Relaxed structures from a DFT study of F on C's site next to a vacancy of C in SiC (P63mc)

They can include metastable forms and reference structures, such as a clean host or a free molecule. Learned potentials proposed many of the starting structures, and made any amorphous part.

A periodic cell (C198FSi200, net moment 1 μB), relaxed in DD-r2SCAN (15.1% exact exchange):
399
Lattice="15.3472 0 0 -7.6736 13.2911 0 0 0 20.0951" pbc="T T T"
Si 9.213 0.019 0.001
Si 12.276 0.017 0.001
Si -1.543 2.682 0.006
Si 7.681 2.69 0
Si 10.744 2.69 0.012
Si -0.004 5.33 0.006
Si 3.066 5.325 0.002
Si 6.135 5.33 0.003
Si -3.082 5.375 0.034
Si 9.213 5.372 0.022
Si -1.529 7.993 0.016
Si 1.537 7.983 0.003
Si 4.595 7.985 0
Si -4.653 8.132 0.032
Si 3.071 10.645 -0.002
F -3.177 11.098 1.544
C 9.232 10.529 1.842
C 3.053 0.013 1.859
C 6.155 0.019 1.868
C 9.212 0.013 1.885
C 12.28 0.011 1.884
C -1.535 2.667 1.888
C 1.529 2.656 1.878
C 4.6 2.655 1.881
C 7.684 2.68 1.884
C 10.745 2.688 1.895
C 0.011 5.301 1.889
C 3.067 5.311 1.886
C 6.129 5.313 1.887
C -3.081 5.382 1.916
C 9.216 5.37 1.905
C -1.465 7.929 1.89
C 1.549 7.972 1.887
C 4.58 7.974 1.883
C 7.588 7.963 1.878
C 0.033 10.643 1.881
C 3.08 10.64 1.882
C 6.131 10.635 1.877
C -7.655 13.264 1.879
Si -4.747 8.888 2.317
Si 0.003 1.755 2.511
Si 3.052 1.784 2.508
Si 6.152 1.802 2.512
Si 9.217 1.789 2.517
Si 12.277 1.784 2.516
Si 1.536 4.419 2.515
Si 4.601 4.427 2.514
Si -1.542 4.451 2.526
Si 7.679 4.456 2.523
Si 10.745 4.473 2.534
Si 0.039 7.059 2.524
Si 3.069 7.084 2.515
Si 6.101 7.085 2.513
Si 1.564 9.743 2.517
Si 4.608 9.745 2.511
Si 7.671 9.728 2.49
Si -6.114 12.307 2.493
Si 0.016 12.407 2.518
Si 3.077 12.41 2.513
Si 6.142 12.398 2.506
Si -3.076 12.592 2.511
Si 9.125 7.144 2.596
Si -3.049 7.194 2.624
Si -1.341 9.612 2.6
C -4.595 9.629 4.326
C -3.066 12.354 4.342
C 0.009 1.747 4.4
C 3.072 1.746 4.395
C 6.138 1.752 4.398
C 9.211 1.766 4.406
C 12.281 1.764 4.406
C -1.524 4.41 4.414
C 1.541 4.41 4.405
C 4.602 4.413 4.404
C 7.667 4.412 4.411
C 10.745 4.428 4.424
C 0.02 7.065 4.414
C 3.072 7.075 4.406
C 6.126 7.073 4.407
C -1.492 9.703 4.439
C 1.549 9.737 4.406
C 4.608 9.736 4.402
C 7.671 9.717 4.388
C -6.126 12.356 4.381
C 0.008 12.389 4.402
C 3.074 12.398 4.402
C 6.143 12.39 4.396
C -3.025 7.049 4.496
C 9.17 7.042 4.481
Si -3.092 10.547 4.949
Si 1.537 2.638 5.023
Si 4.603 2.642 5.022
Si 7.673 2.644 5.027
Si 13.822 2.639 5.025
Si 10.748 2.653 5.03
Si 0.008 5.296 5.033
Si 3.071 5.303 5.026
Si 6.135 5.305 5.028
Si 1.544 7.962 5.032
Si 4.603 7.964 5.028
Si 7.659 7.955 5.046
Si 0.023 10.618 5.044
Si 3.081 10.625 5.026
Si 6.149 10.615 5.016
Si 9.24 10.56 4.967
Si -4.613 13.255 5.003
Si -1.528 13.265 5.012
Si 1.543 13.284 5.025
Si 4.612 13.282 5.022
Si 7.687 13.258 5.008
Si -3.053 5.29 5.057
Si 9.196 5.29 5.057
Si -1.507 7.932 5.076
Si 10.744 7.924 5.054
C 1.539 2.642 6.906
C 4.605 2.643 6.904
C 7.672 2.642 6.91
C 10.746 2.644 6.915
C 13.819 2.641 6.91
C 0.005 5.301 6.917
C 3.071 5.305 6.91
C 6.138 5.304 6.912
C 9.207 5.29 6.935
C 12.283 5.29 6.936
C 10.744 7.944 6.936
C -1.519 7.958 6.944
C 1.54 7.965 6.915
C 4.604 7.966 6.912
C 7.665 7.963 6.926
C -3.071 10.606 6.865
C 0.01 10.623 6.918
C 3.074 10.625 6.91
C 6.143 10.619 6.903
C 9.219 10.602 6.879
C -4.597 13.267 6.887
C -1.539 13.271 6.892
C 1.538 13.28 6.907
C 4.609 13.28 6.906
C 7.683 13.271 6.895
Si 1.54 0.867 7.524
Si 4.603 0.87 7.525
Si 7.672 0.871 7.531
Si 10.748 0.875 7.538
Si 13.821 0.869 7.531
Si 0.004 3.529 7.539
Si 3.071 3.532 7.535
Si 6.139 3.532 7.537
Si 9.209 3.525 7.549
Si 12.282 3.524 7.549
Si 1.538 6.192 7.541
Si 4.605 6.193 7.539
Si 7.673 6.189 7.546
Si -3.07 8.843 7.536
Si 9.211 8.842 7.537
Si 3.073 8.853 7.541
Si 6.138 8.852 7.543
Si -4.601 11.49 7.511
Si -1.542 11.497 7.518
Si 1.542 11.512 7.541
Si 4.612 11.509 7.534
Si 7.687 11.496 7.517
Si -1.531 6.183 7.555
Si 10.745 6.178 7.556
Si 0.009 8.851 7.552
C 1.539 0.877 9.416
C 4.605 0.878 9.416
C 7.672 0.877 9.422
C 10.745 0.879 9.428
C 13.817 0.877 9.423
C 0.002 3.536 9.429
C 3.071 3.538 9.424
C 6.139 3.537 9.426
C 9.209 3.531 9.437
C 12.28 3.531 9.437
C -1.532 6.192 9.441
C 1.536 6.197 9.431
C 4.605 6.197 9.429
C 7.673 6.194 9.434
C 10.744 6.189 9.442
C -3.068 8.854 9.427
C 0.005 8.856 9.437
C 3.071 8.857 9.43
C 6.137 8.856 9.431
C 9.208 8.852 9.428
C -4.602 11.508 9.409
C -1.537 11.51 9.414
C 1.538 11.515 9.429
C 4.607 11.514 9.424
C 7.679 11.509 9.414
Si 1.537 2.65 10.043
Si 7.673 2.65 10.049
Si 4.605 2.651 10.042
Si 3.071 5.311 10.048
Si 6.139 5.31 10.049
Si -1.533 7.969 10.05
Si 4.604 7.97 10.049
Si 7.673 7.969 10.048
Si 10.744 7.967 10.047
Si -3.07 10.626 10.04
Si 0.001 10.63 10.045
Si 3.072 10.629 10.047
Si 6.142 10.629 10.042
Si 9.211 10.625 10.038
Si -4.602 13.281 10.034
Si -1.536 13.282 10.039
Si 1.536 13.287 10.047
Si 4.607 13.285 10.046
Si 7.677 13.282 10.038
Si 10.744 2.65 10.055
Si 13.815 2.649 10.05
Si 0.002 5.308 10.053
Si 9.208 5.307 10.055
Si 12.279 5.306 10.057
Si 1.538 7.97 10.052
C 0 0.001 11.923
C 3.07 0 11.92
C 6.139 0.001 11.925
C 9.208 0.002 11.931
C 12.278 0.002 11.931
C -1.535 2.658 11.935
C 1.534 2.657 11.928
C 4.604 2.657 11.927
C 7.673 2.658 11.934
C 10.743 2.659 11.938
C -3.07 5.315 11.94
C 0 5.315 11.936
C 3.069 5.315 11.932
C 6.138 5.314 11.933
C 9.208 5.315 11.938
C -4.604 7.975 11.932
C -1.535 7.975 11.934
C 1.535 7.974 11.934
C 4.602 7.974 11.932
C 7.672 7.974 11.931
C -6.139 10.634 11.924
C -3.069 10.634 11.925
C 0 10.635 11.93
C 3.07 10.635 11.931
C 6.138 10.635 11.927
Si -6.14 12.408 12.548
Si -3.07 12.408 12.55
Si -0.001 1.773 12.557
Si 3.069 1.774 12.551
Si 6.139 1.774 12.556
Si 9.208 1.775 12.563
Si 12.278 1.774 12.563
Si -1.536 4.431 12.566
Si 1.534 4.431 12.56
Si 4.603 4.431 12.558
Si 7.673 4.432 12.564
Si 10.742 4.432 12.567
Si -3.07 7.09 12.561
Si 0 7.089 12.56
Si 3.069 7.089 12.56
Si 6.137 7.088 12.557
Si 9.208 7.09 12.56
Si -4.605 9.749 12.552
Si -1.535 9.749 12.555
Si 1.535 9.749 12.557
Si 4.604 9.748 12.557
Si 7.672 9.748 12.551
Si 0 12.408 12.556
Si 3.07 12.408 12.559
Si 6.139 12.407 12.555
C -0.004 1.782 14.448
C 3.067 1.784 14.442
C 6.139 1.784 14.447
C 4.602 4.438 14.449
C 3.066 7.094 14.45
C 6.133 7.093 14.444
C 9.207 7.098 14.45
C -4.606 9.758 14.442
C -1.536 9.756 14.447
C 1.534 9.753 14.447
C 4.601 9.753 14.446
C 7.668 9.754 14.439
C -6.142 12.418 14.436
C -3.07 12.418 14.441
C 0 12.414 14.447
C 3.068 12.413 14.449
C 6.136 12.413 14.446
C 9.208 1.782 14.454
C 12.275 1.781 14.454
C -1.539 4.44 14.457
C 1.532 4.438 14.45
C 7.675 4.441 14.455
C 10.742 4.44 14.458
C -3.071 7.098 14.451
C -0.002 7.096 14.45
Si -6.147 10.645 15.049
Si -0.004 0.011 15.063
Si 3.065 0.014 15.054
Si 6.14 0.013 15.059
Si 9.209 0.01 15.07
Si 12.276 0.009 15.071
Si -1.539 2.669 15.075
Si 1.531 2.668 15.066
Si 4.602 2.668 15.065
Si 7.675 2.671 15.072
Si 10.742 2.67 15.078
Si -3.074 5.33 15.082
Si -0.003 5.325 15.074
Si 3.067 5.324 15.07
Si 6.137 5.325 15.071
Si 9.21 5.331 15.08
Si -4.605 7.987 15.067
Si -1.535 7.983 15.067
Si 1.533 7.982 15.07
Si 4.601 7.981 15.068
Si 7.666 7.981 15.06
Si -3.072 10.646 15.055
Si 0.001 10.641 15.063
Si 3.068 10.641 15.068
Si 6.135 10.641 15.064
C -0.008 0.017 16.947
C 3.063 0.023 16.937
C 6.142 0.023 16.946
C 7.659 7.984 16.936
C 0.003 10.646 16.949
C 6.131 10.645 16.947
C -3.072 10.66 16.944
C 9.194 10.654 16.923
C 9.209 0.015 16.955
C 12.274 0.015 16.956
C -1.542 2.677 16.96
C 1.529 2.674 16.951
C 4.602 2.673 16.95
C 7.677 2.679 16.958
C 10.742 2.678 16.964
C -3.078 5.343 16.97
C -0.005 5.332 16.958
C 3.065 5.328 16.955
C 6.135 5.329 16.955
C 9.212 5.343 16.968
C -4.607 8.003 16.951
C -1.534 7.989 16.951
C 1.531 7.986 16.955
C 4.597 7.985 16.952
C 3.067 10.645 16.953
Si -4.631 11.544 17.536
Si -1.521 11.545 17.549
Si 1.524 0.904 17.571
Si 4.601 0.903 17.569
Si 7.68 0.909 17.578
Si 10.743 0.906 17.588
Si 13.807 0.904 17.585
Si -0.006 3.56 17.584
Si 3.065 3.557 17.58
Si 6.137 3.56 17.583
Si 9.211 3.572 17.594
Si 12.273 3.571 17.599
Si -1.539 6.219 17.592
Si 1.531 6.214 17.585
Si 4.6 6.214 17.584
Si 7.669 6.219 17.585
Si 10.74 6.245 17.612
Si -3.065 8.88 17.561
Si 0 8.873 17.583
Si 3.066 8.872 17.582
Si 6.131 8.873 17.578
Si 9.185 8.883 17.552
Si 1.537 11.534 17.581
Si 4.601 11.533 17.581
Si 7.662 11.535 17.572
C 9.151 8.899 19.405
C -4.636 11.547 19.427
C 1.524 0.903 19.461
C 4.602 0.901 19.462
C 7.682 0.914 19.47
C 10.742 0.912 19.479
C 13.807 0.908 19.476
C -0.006 3.561 19.473
C 3.065 3.554 19.471
C 6.137 3.558 19.473
C 9.214 3.586 19.486
C 12.272 3.589 19.492
C -1.538 6.23 19.482
C 1.531 6.214 19.476
C 4.598 6.212 19.474
C 7.665 6.219 19.474
C 10.741 6.291 19.522
C -3.048 8.919 19.464
C 0.001 8.876 19.476
C 3.063 8.874 19.471
C 6.121 8.874 19.467
C 1.533 11.537 19.473
C 4.597 11.537 19.47
C 7.658 11.541 19.456
C -1.519 11.556 19.455
Si -3.08 10.701 19.856
Si 3.055 0.026 20.066
Si 6.148 0.04 20.073
Si 15.339 0.008 20.091
Si 1.527 2.672 20.089
Si 4.601 2.674 20.09
Si 7.653 7.989 20.092
Si 0.009 10.641 20.092
Si 6.131 10.645 20.09
Si 9.176 10.631 20.085

A periodic cell (C198FSi200, charge -1), relaxed in DD-r2SCAN (15.1% exact exchange):
399
Lattice="15.3472 0 0 -7.6736 13.2911 0 0 0 20.0951" pbc="T T T"
Si 9.216 0.011 -0.001
Si 12.282 0.01 0.001
Si -1.538 2.67 0.004
Si 1.537 2.651 0
Si 4.606 2.661 0.004
Si 7.679 2.675 0.002
Si 10.744 2.681 0.009
Si 0.005 5.309 -0.001
Si 3.069 5.318 0.002
Si 6.138 5.323 0.004
Si -3.078 5.358 0.02
Si 9.214 5.358 0.018
Si 4.6 7.981 0
Si 7.663 7.983 -0.002
Si -4.627 8.11 0.002
Si -2.909 10.504 0.026
Si -6.126 10.613 0.017
Si 6.15 10.64 -0.001
Si -7.666 13.286 0.005
Si -4.582 13.276 0.018
C -1.466 7.909 1.848
C 6.121 0.006 1.892
C 9.203 0.014 1.884
C 12.275 0.012 1.885
C 3.028 0.084 1.896
C -1.542 2.67 1.887
C 1.513 2.68 1.883
C 4.596 2.667 1.891
C 7.677 2.678 1.887
C 10.74 2.687 1.893
C 0.004 5.31 1.883
C 3.063 5.317 1.887
C 6.126 5.316 1.889
C -3.089 5.383 1.903
C 9.21 5.367 1.902
C 1.546 7.976 1.877
C 4.578 7.977 1.883
C 7.584 7.964 1.88
C 9.21 10.523 1.864
C 3.074 10.641 1.878
C 6.123 10.637 1.881
C 0.043 10.652 1.852
C -7.661 13.267 1.889
Si -4.754 8.898 2.292
Si -1.511 9.695 2.301
F -3.511 11.163 2.284
Si -0.003 1.763 2.514
Si 3.03 1.823 2.52
Si 6.143 1.802 2.519
Si 9.211 1.788 2.515
Si 12.272 1.786 2.514
Si 1.523 4.437 2.514
Si 4.597 4.436 2.516
Si -1.548 4.459 2.518
Si 7.674 4.457 2.523
Si 10.74 4.475 2.528
Si 0.026 7.076 2.505
Si 3.062 7.092 2.511
Si 6.098 7.088 2.513
Si 1.544 9.748 2.502
Si 4.599 9.749 2.509
Si 7.659 9.73 2.496
Si -6.111 12.323 2.509
Si -0.004 12.406 2.511
Si 3.067 12.411 2.509
Si 6.137 12.401 2.508
Si 9.126 7.148 2.588
Si -3.047 7.204 2.598
Si -3.129 12.677 2.638
C -4.618 9.644 4.344
C -1.569 9.758 4.277
C 0 1.76 4.404
C 3.054 1.785 4.412
C 6.134 1.779 4.41
C 9.204 1.775 4.406
C 12.274 1.772 4.405
C -1.534 4.422 4.408
C 1.526 4.434 4.406
C 4.594 4.431 4.407
C 7.662 4.425 4.412
C 10.738 4.435 4.419
C 0 7.092 4.396
C 3.06 7.089 4.403
C 6.118 7.083 4.408
C 1.525 9.749 4.391
C 4.593 9.745 4.401
C 7.654 9.727 4.395
C -6.128 12.374 4.401
C -0.01 12.413 4.398
C 3.064 12.406 4.4
C 6.135 12.399 4.401
C -3.044 7.06 4.474
C 9.163 7.053 4.477
C -3.077 12.458 4.459
Si -3.116 10.595 4.933
Si 3.045 0.01 5.049
Si 9.204 0.001 5.02
Si 1.522 2.664 5.03
Si 4.594 2.663 5.03
Si 7.669 2.66 5.029
Si 10.74 2.662 5.027
Si 13.813 2.651 5.022
Si -3.062 5.306 5.045
Si -0.008 5.323 5.023
Si 3.06 5.319 5.025
Si 6.129 5.317 5.029
Si 10.733 7.944 5.048
Si -1.539 7.99 5.002
Si 1.527 7.978 5.018
Si 4.593 7.974 5.025
Si 7.651 7.965 5.044
Si -0.033 10.628 4.973
Si 3.059 10.632 5.017
Si 6.136 10.623 5.017
Si 9.228 10.572 4.972
Si 4.603 13.289 5.02
Si 7.681 13.27 5.013
Si 6.142 0.014 5.052
Si 9.192 5.303 5.053
C 3.056 0.003 6.923
C 6.139 0.004 6.924
C 9.203 -0.001 6.905
C 1.526 2.659 6.914
C 4.598 2.657 6.913
C 7.669 2.655 6.915
C 10.74 2.653 6.914
C 13.81 2.652 6.91
C -0.006 5.319 6.909
C 3.063 5.316 6.91
C 6.133 5.313 6.914
C 9.202 5.301 6.934
C 12.275 5.303 6.927
C -1.533 7.989 6.898
C 1.53 7.977 6.905
C 4.596 7.974 6.911
C 7.658 7.972 6.927
C 10.736 7.953 6.934
C -3.08 10.626 6.861
C -0.016 10.629 6.876
C 3.062 10.632 6.903
C 6.133 10.629 6.906
C 9.207 10.615 6.886
C 4.601 13.288 6.906
C 7.673 13.283 6.903
Si 1.525 0.885 7.542
Si 4.597 0.885 7.541
Si 7.672 0.885 7.544
Si 10.741 0.882 7.535
Si 13.812 0.879 7.532
Si -0.007 3.546 7.538
Si 3.063 3.544 7.539
Si 6.135 3.542 7.541
Si 9.205 3.536 7.549
Si 12.276 3.536 7.544
Si -1.54 6.209 7.529
Si 1.529 6.205 7.534
Si 4.599 6.202 7.538
Si 7.668 6.199 7.546
Si -3.078 8.861 7.521
Si -0.006 8.865 7.527
Si 3.063 8.861 7.533
Si 6.131 8.86 7.542
Si 9.205 8.853 7.537
Si -4.611 11.505 7.514
Si -1.55 11.509 7.512
Si 1.522 11.515 7.519
Si 4.6 11.516 7.531
Si 7.678 11.507 7.522
Si 10.739 6.19 7.551
C 1.529 0.886 9.43
C 4.601 0.886 9.429
C 7.673 0.885 9.432
C 10.741 0.883 9.427
C 13.812 0.883 9.425
C -0.004 3.544 9.429
C 3.066 3.543 9.429
C 6.136 3.542 9.432
C 9.206 3.537 9.437
C 12.277 3.538 9.434
C -1.537 6.205 9.423
C 1.532 6.203 9.425
C 4.601 6.202 9.429
C 7.67 6.199 9.435
C 10.74 6.195 9.439
C -3.072 8.862 9.419
C -0.001 8.863 9.42
C 3.066 8.861 9.424
C 6.133 8.861 9.431
C 9.204 8.858 9.429
C -4.606 11.515 9.414
C -1.54 11.515 9.412
C 1.528 11.517 9.416
C 4.601 11.518 9.424
C 7.673 11.515 9.419
Si 1.531 2.657 10.05
Si 13.811 2.654 10.05
Si -0.004 5.317 10.045
Si 3.066 5.316 10.047
Si 12.277 5.313 10.049
Si -1.537 7.977 10.04
Si 1.532 7.976 10.042
Si 4.6 7.975 10.047
Si 7.67 7.974 10.049
Si 10.741 7.973 10.043
Si -3.073 10.631 10.038
Si -0.005 10.633 10.038
Si 3.065 10.633 10.041
Si 6.138 10.633 10.045
Si 9.207 10.63 10.042
Si -4.608 13.286 10.042
Si -1.538 13.287 10.042
Si 1.533 13.288 10.045
Si 4.603 13.289 10.046
Si 7.671 13.286 10.046
Si 4.601 2.657 10.05
Si 7.671 2.656 10.054
Si 10.742 2.654 10.053
Si 6.136 5.315 10.051
Si 9.206 5.312 10.053
C 0 -0.001 11.931
C 6.139 -0.001 11.928
C 9.209 0 11.93
C 12.278 0.001 11.931
C -1.534 2.657 11.934
C 1.535 2.657 11.934
C 4.603 2.657 11.935
C 7.673 2.658 11.937
C 10.743 2.657 11.936
C -3.068 5.315 11.932
C 0 5.315 11.929
C 3.069 5.316 11.932
C 6.137 5.315 11.934
C 9.207 5.315 11.936
C -4.604 7.975 11.928
C -1.534 7.975 11.925
C 1.535 7.975 11.926
C 4.602 7.975 11.93
C 7.672 7.976 11.932
C -6.138 10.635 11.928
C -3.069 10.634 11.925
C 0 10.634 11.924
C 3.069 10.635 11.927
C 6.14 10.635 11.93
C -4.605 13.289 11.928
Si 0 1.771 12.563
Si 3.069 1.768 12.563
Si 6.139 1.771 12.561
Si 9.209 1.772 12.563
Si 12.278 1.772 12.563
Si -1.535 4.43 12.562
Si 1.535 4.429 12.56
Si 4.603 4.429 12.562
Si 7.673 4.431 12.565
Si 10.743 4.431 12.563
Si -3.069 7.089 12.555
Si 0.002 7.088 12.553
Si 3.069 7.089 12.558
Si 6.137 7.088 12.558
Si 9.208 7.089 12.557
Si -4.603 9.748 12.555
Si -1.534 9.748 12.553
Si 1.535 9.747 12.554
Si 4.605 9.748 12.557
Si 7.676 9.749 12.559
Si -6.138 12.405 12.56
Si -3.069 12.405 12.557
Si 0 12.405 12.557
Si 3.07 12.406 12.559
Si 6.139 12.406 12.561
C 1.538 4.428 14.449
C -3.067 7.09 14.442
C 0.007 7.086 14.439
C 3.072 7.088 14.447
C 6.137 7.088 14.444
C 9.208 7.09 14.443
C -1.529 9.748 14.441
C 1.54 9.747 14.443
C 4.609 9.748 14.446
C -4.6 9.751 14.443
C 7.68 9.752 14.45
C -6.136 12.41 14.449
C -3.065 12.407 14.447
C 0.004 12.407 14.447
C 3.072 12.408 14.449
C 0 1.774 14.452
C 3.072 1.768 14.456
C 6.142 1.775 14.451
C 9.211 1.776 14.453
C 12.278 1.775 14.453
C -1.535 4.433 14.452
C 4.605 4.429 14.452
C 7.676 4.434 14.455
C 10.744 4.434 14.453
C 6.141 12.408 14.45
Si 0.003 0.003 15.074
Si 6.142 0.003 15.07
Si 9.211 0.004 15.071
Si 12.28 0.003 15.074
Si -1.535 2.662 15.076
Si 1.537 2.656 15.075
Si 4.606 2.658 15.074
Si 7.677 2.662 15.076
Si 10.745 2.664 15.077
Si -3.071 5.323 15.075
Si 0.004 5.316 15.068
Si 3.071 5.316 15.071
Si 6.14 5.319 15.073
Si 9.212 5.323 15.077
Si -4.604 7.977 15.061
Si -1.526 7.972 15.056
Si 1.538 7.974 15.066
Si 4.606 7.976 15.068
Si 7.672 7.975 15.063
Si -6.129 10.641 15.074
Si -3.064 10.635 15.065
Si 0.005 10.633 15.065
Si 3.075 10.634 15.067
Si 6.144 10.635 15.071
Si -4.599 13.285 15.082
C 0.007 5.313 16.949
C -4.606 7.985 16.933
C -1.517 7.966 16.928
C 1.541 7.974 16.948
C 7.667 7.975 16.937
C -3.052 10.633 16.944
C 0.013 10.635 16.946
C 3.079 10.636 16.948
C 0.004 0.005 16.956
C 6.146 0.006 16.951
C 9.214 0.008 16.954
C 12.281 0.007 16.957
C -1.536 2.665 16.96
C 1.54 2.654 16.958
C 4.608 2.658 16.958
C 7.679 2.666 16.961
C 10.745 2.669 16.961
C -3.073 5.328 16.959
C 3.073 5.316 16.955
C 6.14 5.319 16.956
C 9.213 5.329 16.963
C 4.606 7.976 16.951
C -6.122 10.647 16.955
C 6.147 10.638 16.952
C -4.594 13.279 16.973
Si -3.052 8.851 17.544
Si 1.543 0.879 17.592
Si 4.61 0.886 17.589
Si 7.678 0.892 17.587
Si 10.748 0.896 17.588
Si 13.817 0.892 17.589
Si 0.004 3.543 17.584
Si 3.072 3.544 17.586
Si 6.141 3.549 17.588
Si 9.212 3.56 17.594
Si 12.278 3.559 17.595
Si -1.528 6.199 17.576
Si 1.538 6.203 17.582
Si 4.606 6.206 17.585
Si 7.674 6.21 17.586
Si 10.744 6.232 17.603
Si 0.007 8.861 17.574
Si 3.074 8.864 17.579
Si 6.141 8.865 17.581
Si 9.197 8.87 17.558
Si -4.571 11.501 17.625
Si -1.52 11.522 17.574
Si 1.548 11.525 17.575
Si 4.613 11.524 17.583
Si 7.685 11.523 17.588
C -3.026 8.815 19.389
C 9.163 8.883 19.408
C 1.55 0.871 19.479
C 4.612 0.888 19.478
C 7.678 0.897 19.481
C 10.748 0.904 19.478
C 13.818 0.896 19.479
C 0.007 3.538 19.472
C 3.071 3.544 19.476
C 6.138 3.55 19.478
C 9.212 3.572 19.486
C 12.275 3.572 19.486
C -1.521 6.182 19.457
C 1.538 6.202 19.471
C 4.602 6.206 19.475
C 7.667 6.211 19.474
C 10.739 6.263 19.51
C 0.009 8.863 19.463
C 3.071 8.867 19.467
C 6.13 8.867 19.468
C -1.486 11.532 19.454
C 1.564 11.533 19.458
C 4.616 11.529 19.47
C 7.688 11.528 19.469
C -4.523 11.47 19.555
Si 6.141 0 20.091
Si -1.522 7.94 20.072
Si 1.539 7.977 20.09
Si 0.04 10.646 20.072
Si 3.085 10.64 20.09
